Relaxed crystal structures

Li3Al2 (R-3m), relaxed in PBE:
{"group": "R-3m", "cell": {"a": 4.46, "c": 14.059}, "sites": [["Li", "3a", 0, 0, 0], ["Li", "6c", 0, 0, 0.4029], ["Al", "6c", 0, 0, 0.1976]]}

LiB (P63/mmc), relaxed in PBE:
{"group": "P6_3/mmc", "cell": {"a": 4.016, "c": 3.111}, "sites": [["Li", "2c", "1/3", "2/3", 0.25], ["B", "2b", 0, 0, 0.25]]}

Li2Si (R-3m), relaxed in PBE:
{"group": "R-3m", "cell": {"a": 4.337, "c": 18.442}, "sites": [["Li", "6c", 0, 0, 0.2054], ["Li", "6c", 0, 0, 0.3554], ["Si", "6c", 0, 0, 0.0619]]}

Li2MgSi (F-43m), relaxed in PBE:
{"group": "F-43m", "cell": {"a": 6.372}, "sites": [["Si", "4a", 0, 0, 0], ["Li", "4b", 0.5, 0.5, 0.5], ["Mg", "4c", 0.25, 0.25, 0.25], ["Li", "4d", 0.75, 0.75, 0.75]]}

Li9Si2 (R-3m), relaxed in PBE:
{"group": "R-3m", "cell": {"a": 4.423, "c": 29.676}, "sites": [["Li", "3a", 0, 0, 0], ["Si", "6c", 0, 0, 0.0936], ["Li", "6c", 0, 0, 0.186], ["Li", "6c", 0, 0, 0.2697], ["Li", "6c", 0, 0, 0.3734], ["Li", "6c", 0, 0, 0.4528]]}

Li4Si (R-3m), relaxed in PBE:
{"group": "R-3m", "cell": {"a": 4.459, "c": 13.138}, "sites": [["Si", "3a", 0, 0, 0], ["Li", "6c", 0, 0, 0.2014], ["Li", "6c", 0, 0, 0.3866]]}

Li5Sn (P6/mmm), relaxed in PBE:
{"group": "P6/mmm", "cell": {"a": 4.676, "c": 5.748}, "sites": [["Sn", "1a", 0, 0, 0], ["Li", "1b", 0, 0, 0.5], ["Li", "4h", "1/3", "2/3", 0.2248]]}

Li13Si3 (C2/m), relaxed in PBE:
{"group": "C2/m", "cell": {"a": 9.266, "b": 4.506, "c": 12.232, "beta": 108.05}, "sites": [["Si", "2a", 0, 0, 0], ["Si", "4i", 0.7595, 0, 0.3211], ["Li", "4i", 0.7509, 0, 0.0606], ["Li", "4i", 0.5208, 0, 0.1206], ["Li", "4i", 0.2311, 0, 0.1909], ["Li", "4i", -0.0037, 0, 0.2417], ["Li", "4i", 0.4888, 0, 0.3594], ["Li", "4i", 0.2559, 0, 0.4389], ["Li", "2c", 0, 0, 0.5]]}

Li13Si3 (Pm-3m), relaxed in PBE:
{"group": "Pm-3m", "cell": {"a": 6.275}, "sites": [["Si", "3c", 0, 0.5, 0.5], ["Li", "1a", 0, 0, 0], ["Li", "1b", 0.5, 0.5, 0.5], ["Li", "3d", 0.5, 0, 0], ["Li", "8g", 0.268, 0.268, 0.268]]}

Li13Si3 (P2/m), relaxed in PBE:
{"group": "P2/m", "cell": {"a": 5.001, "b": 4.521, "c": 11.337, "beta": 106.96}, "sites": [["Si", "1a", 0, 0, 0], ["Si", "2n", 0.5737, 0.5, 0.3152], ["Li", "2n", 0.2889, 0.5, 0.0722], ["Li", "2m", 0.6174, 0, 0.1192], ["Li", "2n", 0.9439, 0.5, 0.1898], ["Li", "2m", 0.2738, 0, 0.2412], ["Li", "2m", 0.8321, 0, 0.3655], ["Li", "2n", 0.1859, 0.5, 0.4374], ["Li", "1g", 0.5, 0, 0.5]]}

Li13Si3 (C2/m), relaxed in PBE:
{"group": "C2/m", "cell": {"a": 9.136, "b": 4.467, "c": 12.576, "beta": 109.01}, "sites": [["Li", "2a", 0, 0, 0], ["Li", "4i", 0.0028, 0, 0.2526], ["Li", "4i", 0.2284, 0, 0.6911], ["Li", "4i", 0.2514, 0, 0.4413], ["Li", "4i", 0.2566, 0, 0.9397], ["Li", "4i", 0.4809, 0, 0.3789], ["Li", "4i", 0.4841, 0, 0.8594], ["Si", "2c", 0, 0, 0.5], ["Si", "4i", 0.2454, 0, 0.178]]}
